Relaxed crystal structures

CsPrCdTe3 (Cmcm), relaxed in r2SCAN+rVV10:
{"group": "Cmcm", "cell": {"a": 4.607, "b": 16.694, "c": 12.082}, "sites": [["Cs", "4c", 0, 0.2529, 0.25], ["Pr", "4a", 0, 0, 0], ["Cd", "4c", 0, 0.5398, 0.25], ["Te", "4c", 0, 0.9348, 0.25], ["Te", "8f", 0, 0.3713, 0.553]]}
